Relaxed crystal structures

Sr3CaO4 (Pm-3m), relaxed in r2SCAN0:
{"group": "Pm-3m", "cell": {"a": 5.062}, "sites": [["Sr", "3c", 0, 0.5, 0.5], ["Ca", "1a", 0, 0, 0], ["O", "1b", 0.5, 0.5, 0.5], ["O", "3d", 0.5, 0, 0]]}

Sr23Ca8CuO32 (Pmmm), relaxed in r2SCAN0:
{"group": "Pmmm", "cell": {"a": 10.038, "b": 10.081, "c": 10.107}, "sites": [["Sr", "1a", 0, 0, 0], ["Sr", "1b", 0.5, 0, 0], ["Sr", "1c", 0, 0, 0.5], ["Sr", "1d", 0.5, 0, 0.5], ["Sr", "1e", 0, 0.5, 0], ["Sr", "1f", 0.5, 0.5, 0], ["Sr", "1g", 0, 0.5, 0.5], ["Sr", "4u", 0, 0.2512, 0.2499], ["Sr", "4v", 0.5, 0.2525, 0.2532], ["Sr", "4y", 0.2506, 0.2503, 0], ["Sr", "4z", 0.2557, 0.2527, 0.5], ["Ca", "4w", 0.2504, 0, 0.2503], ["Ca", "4x", 0.2617, 0.5, 0.2522], ["Cu", "1h", 0.5, 0.5, 0.5], ["O", "2i", 0.2498, 0, 0], ["O", "2j", 0.2507, 0, 0.5], ["O", "2k", 0.2513, 0.5, 0], ["O", "2l", 0.2948, 0.5, 0.5], ["O", "2m", 0, 0.2507, 0], ["O", "2n", 0, 0.2559, 0.5], ["O", "2o", 0.5, 0.2505, 0], ["O", "2p", 0.5, 0.2527, 0.5], ["O", "2q", 0, 0, 0.2508], ["O", "2r", 0, 0.5, 0.2562], ["O", "2s", 0.5, 0, 0.2511], ["O", "2t", 0.5, 0.5, 0.2495], ["O", "8A", 0.2504, 0.2511, 0.2508]]}

Sr23Ca8HoO32 (P4/mmm), relaxed in r2SCAN0:
{"group": "P4/mmm", "cell": {"a": 10.09, "c": 10.079}, "sites": [["Sr", "1a", 0, 0, 0], ["Sr", "1b", 0, 0, 0.5], ["Sr", "1c", 0.5, 0.5, 0], ["Sr", "2e", 0, 0.5, 0.5], ["Sr", "2f", 0, 0.5, 0], ["Sr", "8s", 0.2494, 0, 0.2503], ["Sr", "8t", 0.2496, 0.5, 0.2503], ["Ca", "4j", 0.2494, 0.2494, 0], ["Ca", "4k", 0.2507, 0.2507, 0.5], ["Ho", "1d", 0.5, 0.5, 0.5], ["O", "2g", 0, 0, 0.2503], ["O", "2h", 0.5, 0.5, 0.2707], ["O", "4i", 0, 0.5, 0.2523], ["O", "4l", 0.2506, 0, 0], ["O", "4m", 0.2522, 0, 0.5], ["O", "4n", 0.2526, 0.5, 0], ["O", "4o", 0.2681, 0.5, 0.5], ["O", "8r", 0.2505, 0.2505, 0.2505]]}

Sr23Ca8GaO32 (P4/mmm), relaxed in r2SCAN0:
{"group": "P4/mmm", "cell": {"a": 10.088, "c": 10.08}, "sites": [["Sr", "1a", 0, 0, 0], ["Sr", "1b", 0, 0, 0.5], ["Sr", "1c", 0.5, 0.5, 0], ["Sr", "2e", 0, 0.5, 0.5], ["Sr", "2f", 0, 0.5, 0], ["Sr", "8s", 0.2501, 0, 0.2505], ["Sr", "8t", 0.2523, 0.5, 0.2525], ["Ca", "4j", 0.2502, 0.2502, 0], ["Ca", "4k", 0.2542, 0.2542, 0.5], ["Ga", "1d", 0.5, 0.5, 0.5], ["O", "2g", 0, 0, 0.2503], ["O", "2h", 0.5, 0.5, 0.2597], ["O", "4i", 0, 0.5, 0.2515], ["O", "4l", 0.2503, 0, 0], ["O", "4m", 0.2519, 0, 0.5], ["O", "4n", 0.2518, 0.5, 0], ["O", "4o", 0.2578, 0.5, 0.5], ["O", "8r", 0.2505, 0.2505, 0.2503]]}

Sr23Ca8AgO32 (P4/mmm), relaxed in r2SCAN:
{"group": "P4/mmm", "cell": {"a": 10.14, "c": 10.125}, "sites": [["Ag", "1a", 0, 0, 0], ["Sr", "1b", 0, 0, 0.5], ["Sr", "1c", 0.5, 0.5, 0], ["Sr", "1d", 0.5, 0.5, 0.5], ["Sr", "2e", 0, 0.5, 0.5], ["Sr", "2f", 0, 0.5, 0], ["Sr", "8s", 0.2481, 0, 0.2474], ["Sr", "8t", 0.2499, 0.5, 0.2495], ["Ca", "4j", 0.2466, 0.2466, 0], ["Ca", "4k", 0.2496, 0.2496, 0.5], ["O", "2g", 0, 0, 0.2486], ["O", "2h", 0.5, 0.5, 0.2499], ["O", "4i", 0, 0.5, 0.2492], ["O", "4l", 0.2506, 0, 0], ["O", "4m", 0.2487, 0, 0.5], ["O", "4n", 0.2488, 0.5, 0], ["O", "4o", 0.2498, 0.5, 0.5], ["O", "8r", 0.2494, 0.2494, 0.2492]]}

Sr23Ca8MoO32 (P4/mmm), relaxed in r2SCAN:
{"group": "P4/mmm", "cell": {"a": 10.088, "c": 10.229}, "sites": [["Sr", "1a", 0, 0, 0], ["Sr", "1b", 0, 0, 0.5], ["Sr", "1c", 0.5, 0.5, 0], ["Sr", "2e", 0, 0.5, 0.5], ["Sr", "2f", 0, 0.5, 0], ["Sr", "8s", 0.2505, 0, 0.2504], ["Sr", "8t", 0.2549, 0.5, 0.2503], ["Ca", "4j", 0.2505, 0.2505, 0], ["Ca", "4k", 0.2551, 0.2551, 0.5], ["Mo", "1d", 0.5, 0.5, 0.5], ["O", "2g", 0, 0, 0.2511], ["O", "2h", 0.5, 0.5, 0.2334], ["O", "4i", 0, 0.5, 0.2541], ["O", "4l", 0.25, 0, 0], ["O", "4m", 0.2535, 0, 0.5], ["O", "4n", 0.248, 0.5, 0], ["O", "4o", 0.2723, 0.5, 0.5], ["O", "8r", 0.2503, 0.2503, 0.2523]]}

Sr23Ca8YO32 (P4/mmm), relaxed in r2SCAN0:
{"group": "P4/mmm", "cell": {"a": 10.093, "c": 10.083}, "sites": [["Sr", "1a", 0, 0, 0], ["Sr", "1b", 0, 0, 0.5], ["Sr", "1c", 0.5, 0.5, 0], ["Sr", "2e", 0, 0.5, 0.5], ["Sr", "2f", 0, 0.5, 0], ["Sr", "8s", 0.2494, 0, 0.2503], ["Sr", "8t", 0.2494, 0.5, 0.2501], ["Ca", "4j", 0.2494, 0.2494, 0], ["Ca", "4k", 0.2504, 0.2504, 0.5], ["Y", "1d", 0.5, 0.5, 0.5], ["O", "2g", 0, 0, 0.2503], ["O", "2h", 0.5, 0.5, 0.2694], ["O", "4i", 0, 0.5, 0.2521], ["O", "4l", 0.2506, 0, 0], ["O", "4m", 0.2521, 0, 0.5], ["O", "4n", 0.2524, 0.5, 0], ["O", "4o", 0.2668, 0.5, 0.5], ["O", "8r", 0.2505, 0.2505, 0.2505]]}

BaSr23Ca8O32 (P4/mmm), relaxed in r2SCAN0:
{"group": "P4/mmm", "cell": {"a": 10.149, "c": 10.15}, "sites": [["Ba", "1a", 0, 0, 0], ["Sr", "1b", 0, 0, 0.5], ["Sr", "1c", 0.5, 0.5, 0], ["Sr", "1d", 0.5, 0.5, 0.5], ["Sr", "2e", 0, 0.5, 0.5], ["Sr", "2f", 0, 0.5, 0], ["Sr", "8s", 0.2513, 0, 0.2512], ["Sr", "8t", 0.25, 0.5, 0.2503], ["Ca", "4j", 0.2527, 0.2527, 0], ["Ca", "4k", 0.25, 0.25, 0.5], ["O", "2g", 0, 0, 0.2579], ["O", "2h", 0.5, 0.5, 0.2503], ["O", "4i", 0, 0.5, 0.2513], ["O", "4l", 0.2576, 0, 0], ["O", "4m", 0.2512, 0, 0.5], ["O", "4n", 0.2515, 0.5, 0], ["O", "4o", 0.2503, 0.5, 0.5], ["O", "8r", 0.2501, 0.2501, 0.2498]]}

Sr23Ca8InO32 (P4/mmm), relaxed in r2SCAN0:
{"group": "P4/mmm", "cell": {"a": 10.106, "c": 10.102}, "sites": [["Sr", "1a", 0, 0, 0], ["Sr", "1b", 0, 0, 0.5], ["Sr", "1c", 0.5, 0.5, 0], ["Sr", "2e", 0, 0.5, 0.5], ["Sr", "2f", 0, 0.5, 0], ["Sr", "8s", 0.2501, 0, 0.2502], ["Sr", "8t", 0.2512, 0.5, 0.2513], ["Ca", "4j", 0.2501, 0.2501, 0], ["Ca", "4k", 0.2519, 0.2519, 0.5], ["In", "1d", 0.5, 0.5, 0.5], ["O", "2g", 0, 0, 0.2501], ["O", "2h", 0.5, 0.5, 0.2528], ["O", "4i", 0, 0.5, 0.2507], ["O", "4l", 0.2501, 0, 0], ["O", "4m", 0.2509, 0, 0.5], ["O", "4n", 0.2508, 0.5, 0], ["O", "4o", 0.2527, 0.5, 0.5], ["O", "8r", 0.2503, 0.2503, 0.2503]]}

Sr23Ca8CrO32 (P4/mmm), relaxed in r2SCAN0:
{"group": "P4/mmm", "cell": {"a": 10.053, "c": 10.129}, "sites": [["Sr", "1a", 0, 0, 0], ["Sr", "1b", 0, 0, 0.5], ["Sr", "1c", 0.5, 0.5, 0], ["Sr", "2e", 0, 0.5, 0.5], ["Sr", "2f", 0, 0.5, 0], ["Sr", "8s", 0.2503, 0, 0.2506], ["Sr", "8t", 0.2546, 0.5, 0.2513], ["Ca", "4j", 0.2504, 0.2504, 0], ["Ca", "4k", 0.2567, 0.2567, 0.5], ["Cr", "1d", 0.5, 0.5, 0.5], ["O", "2g", 0, 0, 0.251], ["O", "2h", 0.5, 0.5, 0.2437], ["O", "4i", 0, 0.5, 0.254], ["O", "4l", 0.2501, 0, 0], ["O", "4m", 0.254, 0, 0.5], ["O", "4n", 0.2494, 0.5, 0], ["O", "4o", 0.2749, 0.5, 0.5], ["O", "8r", 0.2504, 0.2504, 0.2513]]}

Sr23Ca9O32 (P4/mmm), relaxed in r2SCAN0:
{"group": "P4/mmm", "cell": {"a": 10.1, "c": 10.099}, "sites": [["Ca", "1a", 0, 0, 0], ["Sr", "1b", 0, 0, 0.5], ["Sr", "1c", 0.5, 0.5, 0], ["Sr", "1d", 0.5, 0.5, 0.5], ["Sr", "2e", 0, 0.5, 0.5], ["Sr", "2f", 0, 0.5, 0], ["Sr", "8s", 0.2488, 0, 0.2489], ["Sr", "8t", 0.25, 0.5, 0.2497], ["Ca", "4j", 0.2475, 0.2475, 0], ["Ca", "4k", 0.25, 0.25, 0.5], ["O", "2g", 0, 0, 0.2427], ["O", "2h", 0.5, 0.5, 0.2498], ["O", "4i", 0, 0.5, 0.249], ["O", "4l", 0.2432, 0, 0], ["O", "4m", 0.2489, 0, 0.5], ["O", "4n", 0.2487, 0.5, 0], ["O", "4o", 0.2498, 0.5, 0.5], ["O", "8r", 0.2499, 0.2499, 0.2501]]}
